Relaxed structures from a DFT study of Be on B's site at the intrinsic stacking fault on (111) in BN (F-43m)

They can include metastable forms and reference structures, such as a clean host or a free molecule. Learned potentials proposed many of the starting structures, and made any amorphous part.

A guest at one site (B131BeN132, charge -1), relaxed in r2SCAN:
264
Lattice="7.6573 -4.4209 0 0 8.8419 0 0 0 22.9619" pbc="T T T"
N 3.83 -2.211 1.549
N 6.382 -2.211 1.549
N 0.001 0 1.549
N 2.553 0 1.549
N 5.106 0 1.549
N 1.277 2.21 1.549
N 3.829 2.21 1.549
N 6.382 2.21 1.549
N 0.001 4.42 1.549
N 2.553 4.421 1.549
N 5.106 4.42 1.549
N 1.277 6.631 1.549
B 5.106 -2.948 2.071
B 1.277 -0.737 2.071
B 3.83 -0.737 2.071
B 6.382 -0.737 2.071
B 0.001 1.473 2.071
B 2.553 1.473 2.071
B 5.106 1.473 2.071
B 1.277 3.684 2.071
B 3.829 3.684 2.071
B 6.382 3.684 2.071
B 0.001 5.894 2.071
B 2.553 5.894 2.071
N 5.106 -2.948 3.63
N 1.277 -0.737 3.631
N 3.829 -0.737 3.631
N 6.382 -0.737 3.63
N 0.001 1.473 3.631
N 2.553 1.473 3.631
N 5.106 1.473 3.631
N 1.277 3.684 3.631
N 3.829 3.684 3.631
N 6.382 3.684 3.63
N 0.001 5.894 3.63
N 2.553 5.894 3.63
B 6.382 -3.685 4.155
B 2.553 -1.474 4.155
B 5.106 -1.474 4.155
B 1.277 0.736 4.156
B 3.829 0.736 4.156
B 6.382 0.736 4.155
B 0.001 2.947 4.155
B 2.553 2.947 4.156
B 5.105 2.947 4.155
B 1.277 5.157 4.155
B 3.829 5.157 4.155
B 0.001 7.368 4.155
N 6.382 -3.684 5.711
N 2.553 -1.474 5.712
N 5.106 -1.474 5.711
N 1.277 0.737 5.713
N 3.829 0.737 5.713
N 6.382 0.737 5.711
N 0.001 2.947 5.712
N 2.553 2.947 5.713
N 5.106 2.947 5.712
N 1.277 5.157 5.711
N 3.83 5.157 5.711
N 0.001 7.368 5.711
B 3.829 -2.211 6.237
B 6.382 -2.211 6.237
B 0.001 0 6.238
B 2.553 0 6.241
B 5.105 0 6.238
B 1.278 2.21 6.241
B 3.829 2.21 6.241
B 6.382 2.21 6.237
B 0 4.421 6.237
B 2.553 4.42 6.238
B 5.106 4.421 6.237
B 1.277 6.631 6.237
N 6.381 -2.21 7.79
N 0.001 0 7.792
N 2.553 -0.001 7.795
N 5.106 0 7.792
N 1.277 2.21 7.795
N 3.83 2.21 7.795
N 6.383 2.211 7.79
N 0 4.421 7.79
N 2.553 4.421 7.792
N 5.107 4.421 7.79
N 1.277 6.63 7.79
N 3.829 6.63 7.79
B 5.106 -2.948 8.318
B 3.829 -0.739 8.321
B 6.381 -0.737 8.319
B 0 1.474 8.321
B 2.553 1.473 8.334
B 5.107 1.474 8.321
B 1.276 3.684 8.321
B 3.831 3.684 8.321
B 6.383 3.684 8.319
B 0.001 5.894 8.318
B 2.553 5.893 8.319
B 1.277 8.103 8.321
N 5.106 -2.948 9.87
N 7.652 -2.946 9.868
N 3.831 -0.744 9.868
N 6.382 -0.737 9.872
N 2.553 1.473 9.885
N 5.112 1.475 9.868
N 1.273 3.688 9.868
N 3.834 3.688 9.868
N 6.382 3.684 9.872
N 0.001 5.894 9.87
N 2.553 5.894 9.872
N 1.275 8.098 9.868
B 2.553 -1.472 10.403
B 5.107 -1.477 10.404
B 1.264 0.729 10.419
B 3.843 0.729 10.419
B 6.385 0.737 10.404
B 0.003 2.946 10.403
B 5.104 2.946 10.403
B 2.553 2.962 10.419
B 1.276 5.16 10.404
B 3.831 5.16 10.404
B 6.379 5.157 10.404
B 0 7.365 10.404
N 1.201 0.693 11.946
N 3.905 0.693 11.946
N 2.553 3.034 11.946
N 2.553 -1.469 11.971
N 5.118 -1.488 11.974
N 6.4 0.732 11.974
N 0.006 2.944 11.971
N 5.101 2.944 11.971
N 7.646 2.933 11.974
N 1.272 5.175 11.974
N 3.835 5.175 11.974
N 6.364 5.153 11.974
B 5.106 -2.948 12.5
B 1.263 -0.726 12.491
B 3.844 -0.726 12.491
B 6.39 -0.742 12.497
B 0.003 1.455 12.491
Be 2.553 1.473 12.502
B 5.103 1.455 12.491
B 1.294 3.691 12.491
B 3.813 3.691 12.491
B 6.373 3.679 12.497
B 0.001 5.894 12.5
B 2.553 5.904 12.497
N 5.106 -2.948 14.082
N 1.276 -0.736 14.081
N 3.83 -0.736 14.081
N 6.383 -0.738 14.079
N 0.001 1.472 14.081
N 5.105 1.472 14.081
N 1.279 3.684 14.081
N 3.828 3.684 14.081
N 6.381 3.683 14.079
N 0.001 5.894 14.082
N 2.553 5.895 14.079
N 2.553 1.473 14.166
B 6.385 -3.683 14.598
B 2.553 -1.47 14.594
B 5.103 -1.472 14.598
B 1.292 0.745 14.61
B 3.815 0.745 14.609
B 6.378 0.737 14.598
B 0.004 2.945 14.594
B 2.553 2.93 14.61
B 5.102 2.945 14.594
B 1.278 5.154 14.598
B 3.829 5.154 14.598
B 0.003 7.37 14.598
N 2.553 -1.473 16.171
N 5.107 -1.474 16.172
N 1.27 0.732 16.189
N 3.837 0.732 16.189
N 6.382 0.736 16.172
N 0.001 2.947 16.171
N 5.105 2.947 16.171
N 2.553 2.955 16.189
N 1.277 5.158 16.172
N 3.829 5.158 16.172
N 6.381 5.157 16.172
N 0 7.368 16.172
B 3.829 -2.21 16.684
B 6.383 -2.211 16.684
B 0.001 0 16.691
B 2.553 0.001 16.691
B 5.106 0 16.691
B 1.278 2.21 16.691
B 3.829 2.21 16.691
B 6.381 2.21 16.684
B 0.001 4.42 16.684
B 2.553 4.421 16.691
B 5.105 4.42 16.684
B 1.277 6.632 16.684
N 3.83 -2.21 18.259
N 6.382 -2.211 18.259
N 2.553 -0.001 18.264
N 5.108 -0.002 18.263
N 1.276 2.211 18.264
N 3.83 2.211 18.264
N 6.382 2.21 18.259
N 0.001 4.42 18.259
N 2.553 4.423 18.263
N 5.105 4.42 18.259
N 7.656 4.419 18.263
N 1.277 6.631 18.259
B 5.106 -2.948 18.773
B 1.276 -0.737 18.776
B 3.83 -0.737 18.776
B 6.383 -0.738 18.775
B 0 1.473 18.776
B 2.553 1.473 18.777
B 5.106 1.473 18.776
B 1.277 3.684 18.776
B 3.829 3.684 18.776
B 6.381 3.683 18.775
B 0.001 5.894 18.773
B 2.553 5.895 18.775
N 5.106 -2.948 20.344
N 1.277 -0.738 20.346
N 3.83 -0.738 20.346
N 6.383 -0.738 20.345
N 0 1.473 20.346
N 2.553 1.473 20.346
N 5.106 1.473 20.346
N 1.277 3.684 20.346
N 3.83 3.684 20.346
N 6.381 3.683 20.345
N 0.001 5.894 20.344
N 2.553 5.895 20.345
B 6.382 -3.685 20.862
B 2.553 -1.474 20.862
B 5.106 -1.474 20.862
B 1.277 0.736 20.862
B 3.83 0.736 20.862
B 6.382 0.736 20.862
B 0.001 2.947 20.862
B 2.553 2.947 20.862
B 5.106 2.947 20.862
B 1.277 5.158 20.862
B 3.829 5.158 20.862
B 0 7.368 20.862
N 6.382 -3.685 22.428
N 2.553 -1.474 22.429
N 5.106 -1.474 22.428
N 1.277 0.736 22.429
N 3.83 0.736 22.429
N 6.382 0.736 22.428
N 0.001 2.947 22.429
N 2.553 2.947 22.429
N 5.106 2.947 22.429
N 1.277 5.158 22.428
N 3.83 5.158 22.428
N 0.001 7.368 22.428
B 3.83 -2.211 22.948
B 6.382 -2.211 22.948
B 0.001 -0.001 22.948
B 2.553 0 22.948
B 5.106 -0.001 22.948
B 1.277 2.21 22.948
B 3.829 2.21 22.948
B 6.382 2.21 22.948
B 0.001 4.421 22.948
B 2.553 4.421 22.948
B 5.106 4.421 22.948
B 1.277 6.631 22.948

A guest at one site (B131BeN132, charge -1), relaxed in r2SCAN:
264
Lattice="7.6573 -4.4209 0 0 8.8419 0 0 0 22.9619" pbc="T T T"
N 3.829 -2.21 1.546
N 6.382 -2.211 1.547
N 0.001 0 1.546
N 2.553 0 1.546
N 5.105 0 1.546
N 1.277 2.21 1.546
N 3.829 2.21 1.547
N 6.382 2.21 1.546
N 0.001 4.421 1.546
N 2.553 4.421 1.546
N 5.106 4.421 1.546
N 1.277 6.632 1.547
B 5.105 -2.947 2.071
B 1.277 -0.737 2.071
B 3.829 -0.737 2.071
B 6.382 -0.737 2.071
B 0.001 1.474 2.071
B 2.553 1.474 2.071
B 5.105 1.474 2.071
B 1.277 3.684 2.071
B 3.829 3.684 2.071
B 6.382 3.684 2.071
B 0.001 5.895 2.071
B 2.553 5.895 2.071
N 5.105 -2.947 3.627
N 1.277 -0.737 3.628
N 3.829 -0.736 3.627
N 6.382 -0.737 3.627
N 0.001 1.473 3.628
N 2.553 1.473 3.628
N 5.106 1.474 3.627
N 1.277 3.683 3.627
N 3.829 3.684 3.627
N 6.382 3.685 3.627
N 0.001 5.894 3.627
N 2.553 5.894 3.627
B 6.382 -3.684 4.155
B 2.553 -1.473 4.155
B 5.104 -1.473 4.153
B 1.277 0.737 4.157
B 3.829 0.737 4.155
B 6.382 0.737 4.154
B 0.001 2.947 4.155
B 2.553 2.947 4.155
B 5.107 2.948 4.153
B 1.277 5.156 4.153
B 3.829 5.158 4.154
B 0.001 7.369 4.155
N 6.382 -3.683 5.708
N 2.552 -1.474 5.708
N 5.102 -1.472 5.705
N 1.277 0.737 5.711
N 3.829 0.738 5.708
N 6.382 0.737 5.708
N 0 2.947 5.708
N 2.554 2.947 5.708
N 5.109 2.949 5.705
N 1.277 5.154 5.705
N 3.829 5.158 5.708
N 0.001 7.368 5.708
B 3.827 -2.21 6.235
B 6.377 -2.208 6.234
B 0.002 0.001 6.243
B 2.552 0.001 6.243
B 5.103 0.002 6.235
B 1.277 2.209 6.243
B 3.834 2.213 6.234
B 6.384 2.211 6.235
B 0 4.418 6.235
B 2.553 4.418 6.235
B 5.108 4.422 6.235
B 1.277 6.626 6.234
N 6.37 -2.204 7.778
N 0 0 7.793
N 2.554 0 7.793
N 5.103 0.003 7.789
N 7.656 -0.004 7.789
N 1.277 2.211 7.793
N 3.841 2.217 7.778
N 6.386 2.211 7.789
N 2.555 4.417 7.789
N 5.108 4.424 7.789
N 1.277 6.618 7.778
N 3.825 6.632 7.789
B 5.102 -2.943 8.314
B 7.646 -2.94 8.331
B 3.824 -0.733 8.318
B 6.376 -0.736 8.314
B 2.565 1.481 8.331
B 5.109 1.478 8.314
B 1.277 3.677 8.318
B 3.835 3.685 8.314
B 6.387 3.687 8.318
B 0.003 5.889 8.314
B 2.551 5.889 8.314
B 1.277 8.091 8.331
N 7.588 -2.907 9.848
N 2.623 1.514 9.848
N 1.277 8.024 9.848
N 3.825 -0.734 9.872
N 6.369 -0.725 9.873
N 5.122 1.479 9.873
N 7.654 1.457 9.873
N 1.277 3.679 9.872
N 3.842 3.696 9.873
N 6.387 3.687 9.872
N 2.557 5.878 9.873
N 5.089 5.9 9.873
B 6.385 -3.666 10.388
B 5.097 -1.469 10.395
B 7.644 -1.486 10.388
Be 1.277 0.737 10.406
B 6.382 0.737 10.394
B 3.826 0.755 10.388
B 2.567 2.935 10.388
B 5.114 2.952 10.395
B 1.277 5.147 10.395
B 3.829 5.158 10.394
B 0.018 7.362 10.388
B 2.536 7.362 10.388
N 6.383 -3.683 11.98
N 2.551 -1.474 11.98
N 5.105 -1.473 11.978
N 3.828 0.738 11.98
N 6.382 0.737 11.979
N 0 2.946 11.98
N 2.554 2.946 11.98
N 5.106 2.948 11.978
N 1.277 5.157 11.978
N 3.829 5.158 11.979
N 0.002 7.368 11.98
N 1.277 0.737 12.065
B 5.109 -2.949 12.499
B 1.277 -0.72 12.512
B 3.826 -0.735 12.496
B 6.385 -0.739 12.499
B 0.015 1.465 12.512
B 2.539 1.465 12.512
B 5.102 1.472 12.499
B 1.277 3.68 12.496
B 3.826 3.682 12.499
B 6.385 3.686 12.496
B 0.001 5.898 12.499
B 2.553 5.898 12.499
N 5.104 -2.946 14.086
N 7.651 -2.943 14.104
N 3.828 -0.736 14.086
N 6.38 -0.736 14.086
N 2.56 1.477 14.104
N 5.107 1.474 14.086
N 1.277 3.682 14.086
N 3.831 3.685 14.086
N 6.383 3.685 14.086
N 0.001 5.893 14.086
N 2.553 5.893 14.086
N 1.277 8.097 14.104
B 6.382 -3.682 14.607
B 5.104 -1.473 14.602
B 7.656 -1.475 14.607
B 1.277 0.737 14.611
B 3.829 0.739 14.607
B 6.382 0.737 14.602
B 2.555 2.946 14.607
B 5.107 2.948 14.602
B 1.277 5.156 14.602
B 3.829 5.158 14.602
B 0.003 7.367 14.607
B 2.551 7.367 14.607
N 2.555 -1.475 16.179
N 5.105 -1.474 16.175
N 1.277 0.737 16.182
N 3.831 0.736 16.179
N 6.382 0.737 16.175
N 0 2.949 16.179
N 2.553 2.949 16.179
N 5.105 2.947 16.175
N 7.656 2.946 16.179
N 1.277 5.158 16.175
N 3.829 5.158 16.175
N 6.38 5.157 16.179
B 3.83 -2.211 16.691
B 6.381 -2.21 16.691
B 0 0 16.693
B 2.554 0 16.693
B 5.106 0 16.691
B 1.277 2.211 16.693
B 3.83 2.211 16.691
B 6.381 2.21 16.691
B 0.001 4.421 16.691
B 2.553 4.421 16.691
B 5.105 4.421 16.691
B 1.277 6.631 16.691
N 3.83 -2.211 18.261
N 6.382 -2.21 18.261
N 0 0 18.262
N 2.554 0 18.262
N 5.106 0 18.261
N 1.277 2.211 18.262
N 3.829 2.211 18.261
N 6.381 2.21 18.261
N 0.001 4.422 18.261
N 2.553 4.422 18.261
N 5.105 4.421 18.261
N 1.277 6.631 18.261
B 5.105 -2.947 18.778
B 1.277 -0.737 18.778
B 3.83 -0.737 18.778
B 6.382 -0.737 18.778
B 0 1.474 18.778
B 2.553 1.474 18.778
B 5.105 1.473 18.778
B 1.277 3.685 18.778
B 3.829 3.684 18.778
B 6.381 3.684 18.778
B 0 5.895 18.778
B 2.553 5.895 18.778
N 5.106 -2.947 20.345
N 1.277 -0.737 20.345
N 3.83 -0.737 20.345
N 6.382 -0.737 20.345
N 0.001 1.474 20.345
N 2.553 1.474 20.345
N 5.105 1.474 20.345
N 1.277 3.684 20.345
N 3.829 3.684 20.345
N 6.381 3.684 20.345
N 0.001 5.895 20.345
N 2.553 5.895 20.345
B 6.382 -3.684 20.864
B 2.553 -1.474 20.864
B 5.106 -1.474 20.864
B 1.277 0.737 20.864
B 3.829 0.737 20.864
B 6.382 0.737 20.864
B 0.001 2.947 20.864
B 2.553 2.947 20.864
B 5.105 2.947 20.864
B 1.277 5.158 20.864
B 3.829 5.158 20.864
B 0.001 7.368 20.864
N 6.382 -3.684 22.427
N 2.553 -1.474 22.427
N 5.106 -1.474 22.427
N 1.277 0.737 22.427
N 3.829 0.737 22.427
N 6.382 0.737 22.427
N 0.001 2.947 22.427
N 2.553 2.947 22.427
N 5.105 2.947 22.427
N 1.277 5.158 22.427
N 3.829 5.158 22.427
N 0.001 7.368 22.427
B 3.829 -2.211 22.949
B 6.382 -2.211 22.949
B 0.001 0 22.949
B 2.553 0 22.949
B 5.106 0 22.949
B 1.277 2.21 22.949
B 3.829 2.21 22.949
B 6.382 2.21 22.949
B 0.001 4.421 22.949
B 2.553 4.421 22.949
B 5.105 4.421 22.949
B 1.277 6.631 22.949

A guest at one site (B131BeN132, charge -1), relaxed in r2SCAN:
264
Lattice="7.6573 -4.4209 0 0 8.8419 0 0 0 22.9619" pbc="T T T"
N 3.829 -2.211 1.55
N 6.382 -2.211 1.551
N 0 -0.001 1.551
N 2.553 -0.001 1.551
N 5.106 -0.001 1.55
N 1.277 2.21 1.551
N 3.829 2.21 1.551
N 6.381 2.21 1.55
N 0 4.42 1.55
N 2.553 4.42 1.55
N 5.105 4.42 1.55
N 1.277 6.631 1.551
B 5.105 -2.948 2.07
B 1.277 -0.737 2.07
B 3.829 -0.738 2.07
B 6.382 -0.738 2.07
B 0.001 1.473 2.07
B 2.553 1.473 2.07
B 5.105 1.473 2.07
B 1.277 3.684 2.07
B 3.829 3.683 2.07
B 6.381 3.683 2.07
B 0 5.894 2.07
B 2.553 5.894 2.07
N 5.105 -2.948 3.633
N 1.277 -0.737 3.633
N 3.829 -0.738 3.633
N 6.382 -0.738 3.633
N 0.001 1.473 3.633
N 2.553 1.473 3.633
N 5.105 1.473 3.633
N 1.277 3.683 3.633
N 3.829 3.683 3.633
N 6.382 3.683 3.633
N 0 5.894 3.633
N 2.553 5.894 3.633
B 6.382 -3.685 4.155
B 2.553 -1.474 4.155
B 5.105 -1.474 4.155
B 1.277 0.736 4.155
B 3.829 0.736 4.155
B 6.382 0.736 4.155
B 0.001 2.947 4.155
B 2.553 2.947 4.155
B 5.105 2.947 4.155
B 1.277 5.157 4.155
B 3.829 5.157 4.155
B 0.001 7.368 4.155
N 6.382 -3.685 5.714
N 2.553 -1.474 5.714
N 5.105 -1.474 5.714
N 1.277 0.736 5.715
N 3.829 0.736 5.714
N 6.382 0.736 5.714
N 0.001 2.946 5.714
N 2.553 2.946 5.714
N 5.105 2.947 5.714
N 1.277 5.157 5.714
N 3.829 5.157 5.714
N 0.001 7.368 5.714
B 3.829 -2.211 6.238
B 6.382 -2.211 6.239
B 0.001 -0.001 6.239
B 2.553 -0.001 6.239
B 5.105 -0.001 6.238
B 1.277 2.21 6.239
B 3.829 2.21 6.239
B 6.382 2.21 6.238
B 0.001 4.42 6.238
B 2.553 4.42 6.238
B 5.105 4.42 6.238
B 1.277 6.631 6.239
N 3.829 -2.211 7.794
N 6.382 -2.211 7.795
N 0.001 -0.001 7.796
N 2.553 -0.001 7.796
N 5.105 -0.001 7.794
N 1.277 2.21 7.796
N 3.829 2.21 7.795
N 6.382 2.21 7.794
N 0 4.42 7.794
N 2.553 4.42 7.794
N 5.105 4.42 7.794
N 1.277 6.631 7.795
B 5.105 -2.948 8.321
B 1.277 -0.737 8.324
B 3.829 -0.737 8.321
B 6.381 -0.738 8.321
B 0.001 1.473 8.324
B 2.552 1.473 8.324
B 5.106 1.473 8.321
B 1.277 3.683 8.321
B 3.829 3.683 8.321
B 6.382 3.683 8.321
B 0.001 5.894 8.321
B 2.553 5.894 8.321
N 5.105 -2.948 9.874
N 1.277 -0.738 9.878
N 3.83 -0.738 9.874
N 6.381 -0.737 9.874
N 0 1.473 9.878
N 2.553 1.473 9.878
N 5.106 1.473 9.874
N 1.277 3.684 9.873
N 3.83 3.684 9.874
N 6.381 3.683 9.874
N 0.001 5.893 9.874
N 2.553 5.893 9.874
B 2.554 -1.475 10.408
B 5.105 -1.474 10.407
B 1.277 0.736 10.421
B 3.83 0.736 10.408
B 6.382 0.736 10.406
B 0 2.948 10.408
B 2.553 2.948 10.408
B 5.106 2.947 10.407
B 1.277 5.157 10.407
B 3.829 5.157 10.406
B 6.38 5.157 10.408
B 0 7.367 10.408
N 5.106 -1.475 11.973
N 7.656 -1.468 11.967
N 1.277 0.736 11.984
N 3.836 0.734 11.967
N 6.382 0.736 11.97
N 5.105 2.946 11.973
N 7.653 2.942 11.967
N 2.555 2.953 11.967
N 1.277 5.157 11.973
N 3.829 5.157 11.97
N 6.375 5.155 11.967
N 2.558 7.363 11.967
B 7.644 -2.94 12.522
B 3.827 -0.736 12.507
B 6.38 -0.735 12.508
B 2.566 1.481 12.522
B 5.108 1.473 12.508
B 7.656 1.47 12.508
B 1.277 3.681 12.507
B 3.831 3.686 12.508
B 6.384 3.685 12.507
B 2.555 5.891 12.508
B 5.102 5.894 12.508
B 1.277 8.089 12.522
N 7.582 -2.904 14.048
N 2.628 1.517 14.048
N 1.277 8.017 14.048
N 3.824 -0.735 14.073
N 6.369 -0.724 14.077
N 5.123 1.477 14.077
N 7.652 1.455 14.077
N 1.277 3.678 14.073
N 3.842 3.697 14.077
N 6.387 3.686 14.073
N 2.558 5.876 14.077
N 5.087 5.898 14.077
B 6.384 -3.667 14.59
B 5.096 -1.469 14.596
B 7.644 -1.486 14.59
Be 1.277 0.736 14.595
B 6.382 0.736 14.598
B 3.826 0.754 14.59
B 2.567 2.935 14.59
B 5.115 2.952 14.596
B 1.277 5.146 14.596
B 3.829 5.157 14.598
B 0.017 7.361 14.59
B 2.536 7.361 14.59
N 6.382 -3.682 16.167
N 5.102 -1.472 16.166
N 7.655 -1.476 16.167
N 3.829 0.739 16.167
N 6.382 0.736 16.168
N 2.556 2.945 16.167
N 5.109 2.949 16.166
N 1.277 5.153 16.166
N 3.829 5.157 16.168
N 0.004 7.366 16.167
N 2.55 7.366 16.167
N 1.277 0.736 16.251
B 3.824 -2.208 16.68
B 6.383 -2.212 16.68
B 0.016 0.008 16.691
B 2.538 0.008 16.691
B 5.101 0.002 16.68
B 1.277 2.192 16.691
B 3.828 2.209 16.68
B 6.387 2.213 16.68
B 0 4.415 16.68
B 2.553 4.415 16.68
B 5.11 4.423 16.68
B 1.277 6.632 16.68
N 3.829 -2.211 18.256
N 6.381 -2.211 18.256
N 2.56 -0.005 18.272
N 5.105 -0.001 18.256
N 1.277 2.218 18.272
N 3.83 2.21 18.256
N 6.382 2.21 18.256
N 0 4.42 18.256
N 2.553 4.42 18.256
N 5.105 4.42 18.256
N 7.651 4.416 18.272
N 1.277 6.63 18.256
B 5.105 -2.948 18.769
B 1.277 -0.737 18.775
B 3.829 -0.737 18.775
B 6.382 -0.738 18.769
B 0.001 1.473 18.775
B 2.552 1.473 18.775
B 5.105 1.473 18.769
B 1.277 3.683 18.775
B 3.829 3.683 18.769
B 6.382 3.683 18.775
B 0.001 5.894 18.769
B 2.553 5.894 18.769
N 5.105 -2.948 20.343
N 3.832 -0.739 20.347
N 6.382 -0.737 20.343
N 0 1.473 20.348
N 2.554 1.474 20.348
N 5.105 1.473 20.343
N 1.277 3.686 20.347
N 3.829 3.683 20.343
N 6.379 3.682 20.347
N 0 5.894 20.343
N 2.553 5.894 20.343
N 1.277 8.103 20.348
B 2.553 -1.475 20.86
B 5.106 -1.475 20.859
B 1.277 0.736 20.86
B 3.83 0.736 20.86
B 6.382 0.736 20.858
B 0.001 2.947 20.86
B 2.553 2.947 20.86
B 5.105 2.946 20.859
B 1.277 5.158 20.859
B 3.829 5.157 20.858
B 6.381 5.157 20.86
B 0 7.367 20.86
N 6.381 -3.685 22.43
N 2.553 -1.475 22.43
N 5.106 -1.475 22.429
N 1.277 0.736 22.43
N 3.83 0.736 22.43
N 6.382 0.736 22.428
N 0 2.947 22.43
N 2.553 2.947 22.43
N 5.105 2.946 22.429
N 1.277 5.158 22.429
N 3.829 5.157 22.428
N 0 7.367 22.43
B 3.829 -2.211 22.946
B 6.382 -2.211 22.946
B 0 -0.001 22.946
B 2.553 -0.001 22.946
B 5.106 -0.001 22.946
B 1.277 2.21 22.946
B 3.829 2.21 22.946
B 6.381 2.21 22.946
B 0.001 4.421 22.946
B 2.553 4.421 22.946
B 5.105 4.42 22.946
B 1.277 6.631 22.946
